Relaxed point defects in IrSrTlH6 (F-43m)

Each is one defect in a periodic cell, named by the atoms that it adds and removes. Nearby atoms may have rearranged, and its site needn't be the most stable one. Unless it was free, the lattice is the bulk crystal's, which may come from another functional.

Na in place of one Sr atom (H36Ir6NaSr5Tl6, charge +1), loosely relaxed in r2SCAN:
54
Lattice="7.8148 3.9074 -3.9074 3.9074 -7.8148 -3.9074 -3.9074 -3.9074 -7.8148" pbc="T T T"
Tl 6.069 -5.902 -13.675
Ir 4.072 -7.752 -11.767
H 5.768 -7.775 -11.752
H 4.042 -6.06 -11.829
H 3.898 -1.992 -11.764
H 2.406 -7.795 -11.725
H 6.11 -3.867 -11.747
Ir 7.799 -3.829 -11.653
H 7.887 -5.493 -11.592
H 3.681 -0.207 -10.447
H 4.077 -7.667 -10.092
H 7.754 -3.822 -9.972
Tl 2.061 -5.937 -9.758
Sr 5.902 -5.73 -9.815
Tl 5.808 -1.836 -9.754
Sr 1.951 -1.999 -9.691
H 0.082 -7.803 -9.418
H 3.917 -3.879 -9.438
Na 2.18 -9.378 -9.326
H -2.562 -4.167 -8.1
H 9.783 -4.083 -8
H 7.88 -5.982 -7.871
H -0.042 -6.041 -7.815
H 3.927 -5.626 -7.794
H 2.224 -3.952 -7.77
Ir 3.905 -3.945 -7.755
H 5.589 -3.939 -7.764
H 0.102 -1.606 -7.794
H 3.91 -2.262 -7.703
H 7.626 -1.511 -7.729
H 1.648 -7.748 -7.642
H 5.948 0.016 -7.624
Ir 7.594 0.153 -7.541
H 3.88 -3.99 -6.074
H 3.784 -8.03 -5.92
Sr 1.84 -5.878 -5.898
Tl 1.914 -1.93 -5.882
H 7.927 -0.152 -5.923
Sr 5.896 -2.099 -5.827
H 3.923 0.095 -5.772
Tl 5.882 -5.877 -5.736
H 7.944 -3.943 -5.636
Tl 6.105 1.568 -5.623
H -0.341 -3.601 -5.279
H 3.686 -6.556 -4.266
Ir 7.513 3.523 -4.278
H 4.008 -1.494 -4.111
H 2.426 0.175 -4.066
Ir 4.087 0.179 -4.114
H 1.418 -3.87 -3.892
H 5.718 -0.067 -3.859
H 0.006 -2.119 -3.672
H 3.991 0.099 -2.448
Sr 2.104 -2.022 -2.018

Na in place of one Sr atom (H36Ir6NaSr5Tl6, atomic moments summing to 0.8 μB), loosely relaxed in r2SCAN:
54
Lattice="7.8148 3.9074 -3.9074 3.9074 -7.8148 -3.9074 -3.9074 -3.9074 -7.8148" pbc="T T T"
Tl 5.771 -5.857 -13.688
Ir 4.155 -7.582 -11.96
H 4.107 -9.24 -11.916
H 2.495 -7.653 -11.887
H 5.817 -7.747 -11.799
H 4.002 -5.913 -11.805
H 7.663 -5.56 -11.688
Ir 7.694 -3.89 -11.716
H 6.008 -3.84 -11.678
H 3.85 -1.693 -11.743
H 4.108 -7.624 -10.302
H 3.754 -0.038 -10.074
H 0.015 -3.922 -10.03
H 7.757 -3.891 -10.031
Tl 1.989 -5.97 -9.791
Sr 1.982 -1.991 -9.838
Na 1.352 -9.826 -9.714
Sr 5.889 -5.796 -9.736
Tl 5.87 -1.866 -9.734
H -0.118 -7.775 -9.48
H 3.921 -3.921 -9.495
H 1.549 -7.87 -7.857
H 9.915 -3.955 -7.888
H -0.028 -6.114 -7.818
H 7.829 -6.14 -7.805
H 3.921 -5.604 -7.806
H 2.203 -3.957 -7.849
H -2.359 -3.868 -7.763
Ir 3.879 -3.922 -7.811
H 5.564 -3.888 -7.775
Ir 11.6 -3.916 -7.837
H 3.845 -2.241 -7.814
H 7.892 -1.872 -7.755
H 6.383 -0.124 -7.693
Ir 8.045 -0.199 -7.622
H 3.838 -3.919 -6.132
Tl 5.871 1.913 -5.952
Sr 1.96 -5.932 -5.892
Tl 1.875 -1.959 -5.862
Sr 5.819 -1.948 -5.873
H 7.894 -0.064 -5.949
Tl 5.895 -5.845 -5.76
H 7.91 -3.832 -5.814
H 3.88 -7.815 -5.613
H 3.845 -0.006 -5.578
H 0.187 -4.068 -5.375
H 3.79 -6.152 -3.953
H 1.892 -3.964 -3.861
H 3.84 -1.688 -3.9
H 2.204 0.029 -3.861
Ir 3.881 -0.009 -3.897
H 5.565 -0.046 -3.932
H 0.19 -2.446 -3.753
Sr 1.96 -1.929 -1.887
